Relaxed structures from a DFT study of interstitial H in amorphous In-Ga-Zn oxide (In:Ga:Zn = 3:1:1)

They can include metastable forms and reference structures, such as a clean host or a free molecule. Learned potentials proposed many of the starting structures, and made any amorphous part.

A periodic cell (Ga14HIn42O98Zn14, charge +1), relaxed in r2SCAN:
169
Lattice="12.9138 0 0 0 12.9138 0 0 0 12.9138" pbc="T T T"
O 3.695 12.518 0.225
O 8.537 9.77 0.264
Ga 5.04 0.883 0.356
O 4.003 2.496 0.448
O 11.31 1.892 0.473
Ga 9.414 1.571 0.589
O 1.079 5.966 0.62
In 1.934 2.473 0.688
O 8.473 6.325 0.734
O 11.661 8.393 0.737
Zn 2.288 9.055 0.884
O 11.361 4.922 1.006
In 12.875 12.787 1.011
O 6.403 11.715 1.101
O 6.045 5.118 1.151
O 1.056 10.88 1.239
Ga 2.742 5.856 1.331
O 6.156 8.38 1.54
O 6.149 1.539 1.62
Ga 11.805 3.239 1.731
O 3.575 7.433 1.663
O 11.32 11.244 1.669
In 12.375 6.644 1.805
Ga 12.536 9.717 1.788
O 3.784 10.158 1.878
O 1.771 0.687 2.019
In 5.2 3.454 2.045
O 0.695 3.266 2.126
In 7.469 9.996 2.103
O 1.024 8.349 2.166
Ga 7.298 0.186 2.316
O 8.893 1.29 2.362
O 3.256 4.471 2.374
In 7.244 6.663 2.36
In 2.768 11.846 2.353
O 12.066 0.649 2.837
O 8.425 11.638 2.905
H 4.845 6.078 3.058
In 4.634 8.654 3.091
In 10.32 12.481 3.235
O 10.926 3.285 3.357
O 8.305 8.433 3.436
O 12.013 9.295 3.527
O 7.829 5.128 3.618
In 9.786 4.937 3.721
O 0.827 6.072 3.676
O 5.426 6.582 3.651
O 11.044 6.635 3.708
In 1.882 4.087 3.91
Ga 1.437 7.859 3.892
In 0.868 0.768 3.959
O 5.267 3.232 4.034
O 6.023 9.989 3.986
O 6.718 0.62 4.088
O 3.895 12.475 4.141
O 1.189 11.521 4.248
In 10.227 8.634 4.283
O 3.188 7.935 4.41
Zn 8.316 1.664 4.498
O 2.42 2.087 4.534
Zn 4.405 1.584 4.561
O 10.733 10.986 4.8
Zn 6.708 4.181 4.899
O 10.004 0.847 5.005
Ga 12.65 10.396 4.98
In 5.907 11.885 4.973
O 0.256 3.775 5.345
In 12.319 5.73 5.3
In 11.365 2.487 5.375
O 0.671 8.67 5.361
In 7.428 9.142 5.444
In 4.27 6.516 5.535
O 10.481 4.653 5.715
O 2.955 4.777 5.699
O 8.065 3.078 5.825
In 2.702 11.512 5.757
O 0.037 1.108 5.888
O 7.625 11.196 6.04
O 9.27 8.454 6.147
Zn 1.454 2.416 6.293
O 5.704 5.144 6.289
O 5.846 7.985 6.271
In 9.737 11.979 6.335
O 5.083 1.758 6.436
O 2.873 9.687 6.628
O 4.714 11.653 6.708
O 12.773 10.861 6.754
O 0.458 6.527 6.874
Ga 1.68 8.293 6.915
In 4.379 3.72 7.125
Zn 6.734 6.479 7.315
O 3.13 7.068 7.273
In 7.063 2.032 7.389
Ga 9.583 4.311 7.379
Zn 1.929 5.249 7.356
In 4.743 9.542 7.407
O 2.162 12.68 7.38
O 8.481 0.504 7.5
O 11.053 2.824 7.532
O 2.733 2.437 7.65
O 8.416 5.731 7.747
In 0.122 12.776 7.747
O 10.994 0.041 7.781
In 4.003 0.553 7.917
O 9.514 10.745 8.047
Zn 9.414 8.854 8.152
Zn 12.345 9.743 8.286
O 6.577 9.82 8.295
In 7.389 11.701 8.322
Ga 9.944 1.46 8.365
O 8.78 2.967 8.645
O 5.901 3.27 8.642
O 10.909 5.221 8.619
O 1.003 8.584 8.624
O 5.981 0.439 8.717
O 3.419 4.79 8.754
In 12.611 6.66 8.837
O 0.693 4.583 8.867
O 11.192 8.233 8.932
Ga 12.022 3.603 9.021
Ga 3.856 6.669 9.004
O 5.732 6.53 9.058
O 4.218 8.745 9.298
O 0.19 1.918 9.387
O 12.467 11.415 9.408
In 2.096 2.98 9.573
In 9.333 6.342 9.574
Zn 6.463 4.835 9.716
In 10.341 11.744 9.731
O 8.374 8.187 9.781
In 6.288 8.649 10.022
O 3.53 1.365 10.081
O 10.295 1.064 10.194
O 2.541 6.997 10.25
O 8.307 11.905 10.175
In 5.63 1.881 10.261
In 2.409 9.134 10.356
Zn 9.284 3.106 10.629
O 8.219 4.898 10.642
O 2.151 11.342 10.726
O 11.31 3.567 10.82
O 12.628 6.378 10.961
O 10.591 10.079 11.124
Ga 0.34 11.135 11.067
In 12.077 1.515 11.271
O 5.856 3.732 11.34
Zn 2.663 0.144 11.398
In 11.687 8.306 11.436
O 6.057 10.31 11.425
In 1.609 5.725 11.51
O 10.149 6.837 11.502
O 0.576 9.34 11.475
O 2.132 3.682 11.586
O 6.514 7.321 11.681
O 6.032 0.588 11.775
Zn 4.11 3.984 11.97
Zn 11.24 5.197 11.982
In 7.372 11.871 11.967
O 12.073 12.257 12.011
In 8.482 7.909 12.245
O 1.064 1.106 12.287
O 3.518 8.994 12.271
O 8.687 2.917 12.51
In 7.515 4.678 12.623
O 3.616 5.733 12.556
In 4.896 7.381 12.897
In 4.697 10.668 12.9
In 10.229 11.021 12.884
O 9.072 12.763 12.899

A periodic cell (Ga14HIn42O98Zn14, charge +1), relaxed in HSE06:
169
Lattice="12.9138 0 0 0 12.9138 0 0 0 12.9138" pbc="T T T"
In 4.713 10.697 0.006
O 3.702 12.527 0.201
Ga 5.02 0.904 0.345
O 8.589 9.693 0.301
O 11.297 1.915 0.464
O 3.977 2.508 0.474
Ga 9.418 1.552 0.575
O 1.12 5.973 0.623
In 1.917 2.447 0.679
O 8.439 6.267 0.73
O 11.69 8.357 0.741
Zn 2.289 9.085 0.914
O 11.401 4.931 0.999
In 12.891 12.742 1.001
O 6.438 11.693 1.085
O 6.078 5.027 1.18
Ga 2.779 5.872 1.335
O 1.059 10.852 1.274
O 6.168 8.354 1.545
O 6.115 1.505 1.635
O 3.571 7.476 1.642
O 11.325 11.22 1.646
Ga 11.811 3.245 1.728
In 12.413 6.626 1.804
Ga 12.52 9.692 1.804
O 3.808 10.181 1.894
O 1.768 0.654 2.012
O 0.709 3.26 2.112
In 5.183 3.42 2.071
In 7.495 9.969 2.095
O 1.014 8.341 2.193
Ga 7.297 0.153 2.301
O 8.878 1.265 2.333
O 3.287 4.529 2.426
In 7.215 6.615 2.351
In 2.757 11.83 2.392
O 12.07 0.621 2.797
O 8.455 11.614 2.87
H 4.822 6.029 3.094
In 4.649 8.644 3.081
In 10.329 12.473 3.231
O 10.936 3.292 3.358
O 8.302 8.413 3.433
O 11.967 9.291 3.542
O 5.412 6.563 3.647
O 7.845 5.162 3.662
O 0.829 6.064 3.682
O 11.049 6.594 3.728
In 9.783 4.911 3.761
In 0.849 0.768 3.937
In 1.891 4.091 3.915
Ga 1.454 7.841 3.902
O 5.266 3.201 4.043
O 6.03 9.976 3.977
O 6.722 0.558 4.072
O 3.882 12.459 4.156
In 10.217 8.556 4.268
O 1.188 11.529 4.258
O 3.208 7.924 4.397
Zn 8.293 1.633 4.49
O 2.399 2.083 4.511
Zn 4.38 1.575 4.585
O 10.778 11.054 4.811
Zn 6.689 4.186 4.903
O 10.001 0.864 4.986
Ga 12.64 10.394 4.972
In 5.896 11.858 4.973
O 0.255 3.767 5.331
In 12.33 5.706 5.301
O 0.69 8.671 5.348
In 11.361 2.485 5.391
In 7.433 9.141 5.424
In 4.272 6.529 5.548
O 10.488 4.629 5.737
O 2.954 4.787 5.704
O 8.015 3.041 5.798
In 2.699 11.508 5.763
O 0.031 1.105 5.86
O 7.621 11.187 6.034
O 9.274 8.474 6.12
Zn 1.457 2.399 6.28
O 5.687 5.156 6.296
O 5.859 8.008 6.284
In 9.725 11.993 6.322
O 5.061 1.775 6.453
O 2.891 9.688 6.617
O 4.705 11.661 6.703
O 12.809 10.819 6.75
O 0.43 6.53 6.872
Ga 1.684 8.309 6.912
In 4.37 3.735 7.138
Zn 6.732 6.478 7.331
O 3.125 7.077 7.275
In 7.06 2.042 7.387
Ga 9.619 4.33 7.421
Zn 1.925 5.271 7.358
In 4.746 9.556 7.415
O 2.153 12.706 7.353
O 8.48 0.517 7.5
O 11.078 2.836 7.555
O 11.002 0.058 7.733
O 2.719 2.461 7.656
In 0.109 12.723 7.683
O 8.426 5.73 7.75
In 3.993 0.568 7.907
O 9.518 10.768 8.036
Zn 9.423 8.87 8.136
Zn 12.359 9.73 8.303
O 6.545 9.88 8.325
In 7.394 11.727 8.315
Ga 9.962 1.463 8.357
O 8.798 2.97 8.637
O 5.904 3.273 8.636
O 1.018 8.569 8.624
O 5.97 0.452 8.707
O 10.899 5.233 8.656
O 3.416 4.806 8.754
In 12.596 6.664 8.837
O 0.685 4.617 8.876
O 11.196 8.235 8.924
Ga 3.858 6.686 9.008
Ga 12.034 3.612 9.053
O 5.726 6.535 9.066
O 4.221 8.761 9.299
O 0.198 1.981 9.446
O 12.448 11.429 9.381
In 2.094 3.007 9.575
In 9.304 6.35 9.585
Zn 6.443 4.84 9.73
O 8.357 8.183 9.719
In 10.334 11.747 9.725
In 6.301 8.695 10.026
O 3.521 1.373 10.063
O 10.328 1.036 10.17
In 5.604 1.889 10.24
O 8.305 11.906 10.163
O 2.586 7.018 10.296
In 2.413 9.147 10.36
Zn 9.281 3.126 10.619
O 8.201 4.911 10.661
O 2.125 11.343 10.692
O 11.286 3.572 10.832
O 12.637 6.396 10.966
Ga 0.317 11.136 11.037
O 10.626 10.107 11.128
In 12.074 1.518 11.28
O 5.84 3.717 11.333
Zn 2.654 0.134 11.375
In 11.682 8.313 11.446
O 0.562 9.347 11.441
O 6.065 10.341 11.446
In 1.619 5.747 11.518
O 10.139 6.861 11.496
O 2.143 3.712 11.581
O 6.501 7.387 11.681
O 6.027 0.631 11.771
In 7.353 11.925 11.935
Zn 4.11 3.999 11.998
Zn 11.246 5.213 11.978
O 12.094 12.266 12.01
O 1.064 1.107 12.284
In 8.467 7.857 12.29
O 3.516 9.051 12.279
O 8.669 2.877 12.488
In 7.503 4.611 12.633
O 3.655 5.757 12.574
In 4.87 7.45 12.867
In 10.206 11.007 12.887
O 9.074 12.747 12.866

A periodic cell (Ga14HIn42O98Zn14, charge -1), relaxed in r2SCAN:
169
Lattice="12.9138 0 0 0 12.9138 0 0 0 12.9138" pbc="T T T"
In 5.13 7.205 0.072
In 5.09 10.62 0.111
O 3.884 12.416 0.17
O 11.297 1.799 0.349
Ga 9.403 1.479 0.448
O 4.08 2.429 0.392
Ga 5.173 0.801 0.457
O 11.744 8.361 0.622
In 2.012 2.445 0.691
O 1.097 5.781 0.655
O 8.956 9.626 0.801
Zn 2.37 8.935 0.933
In 0.046 12.717 0.948
O 11.325 4.809 1.049
O 6.01 5.255 1.187
O 8.628 6.082 1.161
O 1.082 10.811 1.207
Ga 2.805 5.827 1.274
O 6.364 11.813 1.433
O 6.288 8.382 1.531
O 11.365 11.313 1.639
In 12.457 6.636 1.743
O 3.682 7.354 1.672
Ga 12.547 9.683 1.719
O 6.16 1.605 1.751
Ga 11.841 2.947 1.762
O 3.794 10.046 1.783
O 1.877 0.605 1.955
O 0.717 3.119 2.15
In 5.215 3.508 2.072
O 8.969 1.119 2.177
O 3.197 4.308 2.205
O 1.022 8.3 2.207
In 7.526 10.101 2.251
In 2.767 11.714 2.404
Ga 7.312 0.258 2.504
In 7.141 6.628 2.639
O 12.091 0.798 2.707
In 9.791 4.987 2.749
In 4.675 8.604 3.095
O 8.385 11.716 3.235
In 10.33 12.574 3.195
O 10.844 3.28 3.251
O 8.326 8.426 3.416
O 11.949 9.305 3.442
O 11.04 6.587 3.486
O 0.844 6.03 3.638
O 7.971 5.042 3.675
In 0.901 0.901 3.844
In 1.942 4.122 3.893
Ga 1.437 7.805 3.919
O 6.028 9.992 3.975
O 1.118 11.603 4.042
O 5.375 3.43 4.082
O 5.842 7.162 4.152
In 10.228 8.524 4.206
O 6.596 0.674 4.277
O 3.807 12.236 4.253
O 3.185 7.916 4.399
O 2.531 2.095 4.507
Zn 4.567 1.758 4.641
O 10.783 11.055 4.748
Ga 12.617 10.476 4.822
O 9.965 0.864 4.955
In 5.831 11.788 4.976
Zn 6.836 4.338 5.065
In 12.188 5.627 5.126
Zn 8.155 1.438 5.19
O 0.25 3.728 5.203
In 11.226 2.541 5.292
O 0.661 8.757 5.287
In 7.28 8.818 5.335
O 10.466 4.564 5.603
In 4.365 6.65 5.612
O 2.989 4.846 5.65
O 12.896 1.194 5.804
In 2.387 11.531 5.794
O 9.221 8.261 6.015
Zn 1.441 2.465 6.229
O 8.058 3.184 6.152
O 7.619 10.905 6.15
In 9.656 11.822 6.295
O 5.74 5.29 6.449
O 5.072 1.917 6.524
O 0.163 11.125 6.512
O 0.293 6.429 6.714
O 5.782 8.168 6.671
O 2.857 9.763 6.654
Ga 1.622 8.362 6.864
O 4.916 11.775 6.877
O 8.224 0.508 7.108
In 4.324 3.878 7.157
Ga 9.501 4.37 7.166
Zn 1.814 5.307 7.245
O 2.99 7.098 7.234
O 2.137 12.806 7.387
O 2.679 2.525 7.623
O 10.63 2.764 7.63
In 4.633 9.694 7.645
O 10.817 0.017 7.674
In 0.027 0.102 7.701
In 6.942 2.19 7.657
Zn 6.744 6.71 7.715
O 10.347 10.36 7.802
In 3.941 0.683 7.935
O 8.217 5.432 7.927
Zn 12.302 9.984 7.945
Zn 9.395 8.72 7.954
In 6.953 11.846 8.016
O 0.547 8.546 8.323
Ga 9.703 1.275 8.48
O 10.791 5.165 8.543
O 3.226 4.878 8.72
In 12.489 6.622 8.732
O 5.862 0.601 8.846
O 5.681 3.415 8.795
O 0.526 4.526 8.785
Ga 11.819 3.587 8.964
Ga 3.663 6.745 9.027
O 7.92 7.97 9.017
O 6.068 10.289 8.989
O 8.347 2.3 9.232
O 10.82 7.847 9.17
O 0.109 1.886 9.253
O 3.981 8.67 9.33
O 12.587 11.559 9.259
O 5.519 6.556 9.369
In 1.986 3.05 9.527
O 8.401 11.987 9.517
In 9.264 6.379 9.603
In 10.447 11.589 9.59
Zn 6.437 4.905 9.808
O 3.447 1.421 10.125
O 2.182 7.025 10.121
O 10.432 0.777 10.189
In 6.2 8.658 10.284
In 5.529 2.002 10.394
Zn 9.197 3.124 10.725
O 8.218 4.889 10.696
O 11.206 3.477 10.795
In 2.511 9.05 10.797
Ga 0.403 11.142 10.905
O 2.24 11.253 10.88
O 12.468 6.269 10.973
O 0.369 9.342 11.056
O 10.328 10.051 11.065
In 12.102 1.429 11.21
In 11.542 8.268 11.275
In 7.531 12.107 11.341
Zn 2.761 0.095 11.463
O 5.847 3.812 11.481
In 1.496 5.751 11.516
O 2.087 3.706 11.563
O 9.975 6.832 11.657
O 6.166 0.672 11.819
O 6.887 7.186 11.846
O 6.737 10.284 11.781
O 4.424 8.925 11.95
Zn 4.036 3.992 11.969
Zn 11.159 5.136 11.992
O 12.142 12.141 11.965
O 1.089 1.087 12.269
O 3.613 5.79 12.463
H 1.951 8.228 12.51
O 8.685 2.979 12.627
O 9.064 12.718 12.608
In 7.505 4.75 12.663
In 8.612 7.845 12.846
In 10.26 11.026 12.85

A periodic cell (Ga14HIn42O98Zn14, charge -1), relaxed in HSE06:
169
Lattice="12.9138 0 0 0 12.9138 0 0 0 12.9138" pbc="T T T"
In 5.099 7.283 0.068
In 5.004 10.68 0.142
O 3.889 12.479 0.098
O 11.272 1.807 0.336
Ga 5.152 0.853 0.416
Ga 9.392 1.441 0.431
O 4.056 2.466 0.405
O 11.74 8.341 0.643
In 2.007 2.399 0.699
O 1.123 5.731 0.688
O 8.87 9.611 0.695
Zn 2.416 8.869 0.897
O 11.34 4.818 1.048
In 0.041 12.687 0.951
O 8.599 6.053 1.129
O 6.024 5.206 1.19
O 1.048 10.805 1.246
Ga 2.831 5.811 1.3
O 6.381 11.768 1.404
O 6.28 8.353 1.546
O 11.337 11.292 1.629
In 12.498 6.63 1.741
O 3.676 7.346 1.711
Ga 12.534 9.661 1.746
O 6.115 1.576 1.762
Ga 11.845 2.928 1.752
O 3.768 10.069 1.858
O 1.877 0.558 1.969
O 0.724 3.084 2.14
In 5.208 3.496 2.084
O 8.939 1.099 2.154
O 1.012 8.299 2.229
In 7.528 10.077 2.227
O 3.221 4.319 2.26
Ga 7.292 0.22 2.487
In 2.669 11.646 2.512
In 7.125 6.609 2.627
O 12.088 0.789 2.68
In 9.811 4.984 2.712
In 4.679 8.61 3.112
O 10.848 3.282 3.233
O 8.399 11.691 3.182
In 10.319 12.584 3.188
O 8.326 8.414 3.399
O 11.071 6.549 3.479
O 11.904 9.313 3.476
O 8.025 5.085 3.678
O 0.873 6.033 3.66
In 0.886 0.924 3.83
In 1.967 4.128 3.918
Ga 1.458 7.811 3.931
O 6.048 9.987 3.98
O 5.431 3.421 4.073
O 5.815 7.129 4.116
O 1.081 11.624 4.084
In 10.224 8.422 4.174
O 6.58 0.624 4.268
O 3.76 12.145 4.314
O 3.196 7.95 4.438
O 2.54 2.09 4.495
Zn 4.583 1.795 4.66
Ga 12.593 10.49 4.843
O 10.825 11.161 4.756
O 9.949 0.897 4.93
In 5.788 11.767 4.988
Zn 6.875 4.35 5.055
In 12.225 5.599 5.127
Zn 8.131 1.424 5.183
O 0.274 3.712 5.18
In 11.225 2.54 5.272
O 0.69 8.784 5.289
In 7.312 8.871 5.336
O 10.508 4.551 5.62
In 4.385 6.657 5.61
O 3.016 4.862 5.66
O 12.887 1.199 5.79
In 2.348 11.514 5.842
O 9.237 8.275 5.987
O 8.064 3.174 6.148
O 7.644 10.938 6.127
Zn 1.46 2.432 6.224
In 9.663 11.831 6.294
O 5.753 5.288 6.434
O 5.077 1.935 6.537
O 0.169 11.12 6.539
O 5.81 8.168 6.632
O 0.311 6.428 6.705
O 2.839 9.792 6.763
Ga 1.626 8.365 6.872
O 4.931 11.772 6.904
O 8.229 0.519 7.12
In 4.342 3.898 7.173
Ga 9.53 4.351 7.17
Zn 1.846 5.332 7.255
O 3.035 7.142 7.255
O 2.124 12.863 7.366
O 2.689 2.559 7.627
O 10.655 2.768 7.636
O 10.812 0.029 7.661
In 0.01 0.103 7.695
In 6.956 2.201 7.659
Zn 6.774 6.682 7.673
In 4.647 9.66 7.652
O 10.343 10.377 7.811
In 3.94 0.701 7.922
O 8.248 5.402 7.932
Zn 9.441 8.707 7.938
Zn 12.309 9.99 7.982
In 6.966 11.872 8.004
O 0.537 8.523 8.319
Ga 9.719 1.293 8.473
O 10.809 5.159 8.554
O 3.247 4.902 8.716
In 12.495 6.609 8.724
O 5.856 0.608 8.835
O 5.699 3.415 8.791
O 0.531 4.536 8.768
O 6.203 10.202 8.837
Ga 11.839 3.582 8.973
Ga 3.707 6.762 9.039
O 7.975 7.929 8.992
O 8.372 2.331 9.209
O 10.838 7.828 9.168
O 0.115 1.903 9.268
O 5.557 6.549 9.319
O 12.557 11.584 9.261
O 4.091 8.697 9.438
In 1.987 3.081 9.523
In 9.288 6.355 9.597
In 10.416 11.601 9.59
O 8.371 11.981 9.554
Zn 6.449 4.903 9.816
O 3.449 1.44 10.104
O 2.238 7.045 10.132
O 10.443 0.78 10.174
In 6.295 8.655 10.189
In 5.518 2.003 10.372
Zn 9.2 3.14 10.721
O 8.21 4.918 10.742
O 11.209 3.482 10.795
In 2.483 9.059 10.805
O 2.208 11.261 10.848
Ga 0.377 11.156 10.895
O 12.501 6.286 10.976
O 0.356 9.357 11.028
O 10.368 10.064 11.059
In 12.096 1.43 11.213
In 11.552 8.268 11.272
Zn 2.746 0.099 11.422
In 7.482 12.087 11.366
O 2.094 3.756 11.532
O 5.83 3.801 11.468
In 1.528 5.816 11.554
O 9.991 6.84 11.64
O 6.523 10.325 11.675
O 6.199 0.729 11.816
O 6.819 7.312 11.812
Zn 4.024 4.014 11.968
Zn 11.194 5.144 11.988
O 12.145 12.156 11.974
O 4.125 8.995 12.217
O 1.077 1.098 12.271
O 3.643 5.813 12.494
H 1.756 8.124 12.523
O 8.665 2.935 12.61
O 9.052 12.683 12.585
In 7.48 4.659 12.686
In 8.596 7.787 12.82
In 10.245 11.002 12.85

A periodic cell (Ga14HIn42O98Zn14, charge +1), relaxed in r2SCAN:
169
Lattice="12.9138 0 0 0 12.9138 0 0 0 12.9138" pbc="T T T"
In 5.018 7.359 0.041
In 4.822 10.69 0.09
O 3.758 12.515 0.23
O 11.288 1.789 0.368
Ga 5.111 0.855 0.458
Ga 9.399 1.43 0.469
O 4.045 2.488 0.451
O 8.693 9.675 0.504
O 1.109 5.903 0.605
In 1.971 2.45 0.671
O 11.65 8.377 0.66
Zn 2.396 9.064 0.944
O 11.285 4.839 1.027
In 0.006 12.745 0.987
O 5.971 5.204 1.232
O 8.56 6.079 1.182
O 1.101 10.837 1.206
O 6.409 11.778 1.205
Ga 2.794 5.877 1.302
O 6.206 8.358 1.593
Ga 11.777 3.031 1.71
In 12.415 6.623 1.714
O 3.646 7.418 1.694
Ga 12.561 9.695 1.696
O 11.345 11.264 1.657
O 6.103 1.566 1.793
O 1.788 0.665 2.003
O 3.829 10.172 1.964
O 0.655 3.207 2.064
In 5.149 3.492 2.144
O 1.038 8.308 2.089
O 8.953 1.107 2.204
In 7.446 10.067 2.155
O 3.164 4.396 2.288
Ga 7.304 0.23 2.467
In 2.752 11.826 2.462
In 7.047 6.621 2.66
O 12.045 0.748 2.758
In 9.726 4.994 2.819
O 8.364 11.64 3.123
O 10.795 3.279 3.228
In 4.619 8.636 3.187
In 10.291 12.534 3.194
O 8.329 8.471 3.403
O 12.048 9.284 3.439
O 11.007 6.581 3.474
O 0.751 6.066 3.628
O 7.891 5.058 3.711
In 1.759 4.073 3.812
In 0.811 0.833 3.934
Ga 1.326 7.86 3.857
In 10.29 8.518 4.115
O 6.028 10.012 4.067
O 1.169 11.579 4.097
O 5.253 3.351 4.152
O 5.639 7.041 4.158
O 6.682 0.642 4.256
O 3.813 12.459 4.325
O 3.067 7.85 4.388
O 2.389 2.106 4.505
Zn 4.379 1.674 4.674
O 10.809 11.038 4.741
Ga 12.636 10.466 4.867
O 9.981 0.834 4.988
In 5.811 11.862 5.018
Zn 6.768 4.237 5.051
Zn 8.172 1.41 5.189
O 0.15 3.749 5.217
In 12.156 5.677 5.179
In 11.208 2.55 5.279
O 0.634 8.751 5.321
In 4.067 6.3 5.378
In 7.625 9.216 5.352
H 5.924 7.649 5.517
O 10.418 4.596 5.579
O 2.806 4.67 5.679
O 12.872 1.199 5.884
In 2.408 11.547 5.867
O 9.413 8.344 5.996
O 8.042 3.146 6.13
O 7.737 11.149 6.122
Zn 1.4 2.515 6.245
In 9.804 11.901 6.339
O 5.626 5.252 6.386
O 6.119 8.108 6.412
O 5.05 1.852 6.539
O 2.92 9.705 6.554
O 0.177 11.126 6.559
O 0.358 6.479 6.747
Ga 1.663 8.309 6.839
O 4.901 11.732 6.908
In 4.309 3.798 7.203
Ga 9.492 4.332 7.151
O 3.11 7.092 7.192
O 8.318 0.532 7.267
Zn 1.79 5.245 7.325
In 4.7 9.614 7.495
O 2.15 12.739 7.509
O 2.643 2.491 7.649
O 10.637 2.788 7.629
Zn 6.797 6.56 7.567
In 6.95 2.164 7.662
In 0.062 0.095 7.795
O 10.874 0.057 7.776
O 10.378 10.403 7.847
In 3.951 0.647 7.988
O 8.194 5.299 7.983
Zn 9.516 8.719 7.976
Zn 12.353 9.981 8.02
In 7.051 11.851 8.126
O 0.74 8.61 8.418
Ga 9.711 1.332 8.518
O 10.831 5.195 8.509
O 6.438 9.946 8.479
O 3.236 4.867 8.733
O 5.694 3.392 8.8
O 0.544 4.523 8.814
In 12.549 6.638 8.756
O 5.883 0.557 8.864
Ga 11.824 3.598 8.973
Ga 3.757 6.711 8.982
O 8.081 7.861 8.968
O 8.344 2.38 9.25
O 5.613 6.535 9.228
O 10.939 7.88 9.189
O 0.098 1.889 9.289
O 4.17 8.722 9.336
O 12.567 11.505 9.353
In 1.991 3.006 9.569
In 9.346 6.317 9.607
In 10.401 11.614 9.648
Zn 6.519 4.877 9.787
O 8.315 11.789 9.784
O 3.479 1.431 10.137
O 2.327 7.058 10.132
In 6.37 8.598 10.061
O 10.37 0.803 10.241
In 5.585 1.981 10.403
In 2.459 9.152 10.482
Zn 9.184 3.133 10.773
O 11.2 3.499 10.794
O 8.221 4.939 10.799
O 2.214 11.311 10.781
O 12.534 6.284 10.964
Ga 0.387 11.12 11.007
O 10.475 10.032 11.075
In 12.073 1.427 11.227
In 11.611 8.259 11.312
Zn 2.709 0.134 11.437
O 0.524 9.308 11.364
O 5.856 3.8 11.475
In 1.563 5.754 11.481
O 6.179 10.292 11.503
O 2.116 3.716 11.576
O 10.027 6.821 11.645
In 7.418 11.949 11.63
O 6.747 7.361 11.805
O 6.12 0.654 11.854
Zn 4.068 4.022 12.008
Zn 11.187 5.138 11.973
O 12.129 12.154 12.018
O 1.068 1.102 12.255
O 3.64 9.004 12.33
O 3.622 5.825 12.486
O 8.668 2.925 12.656
In 7.453 4.639 12.744
O 9.069 12.659 12.662
In 8.594 7.75 12.797
In 10.269 10.967 12.863
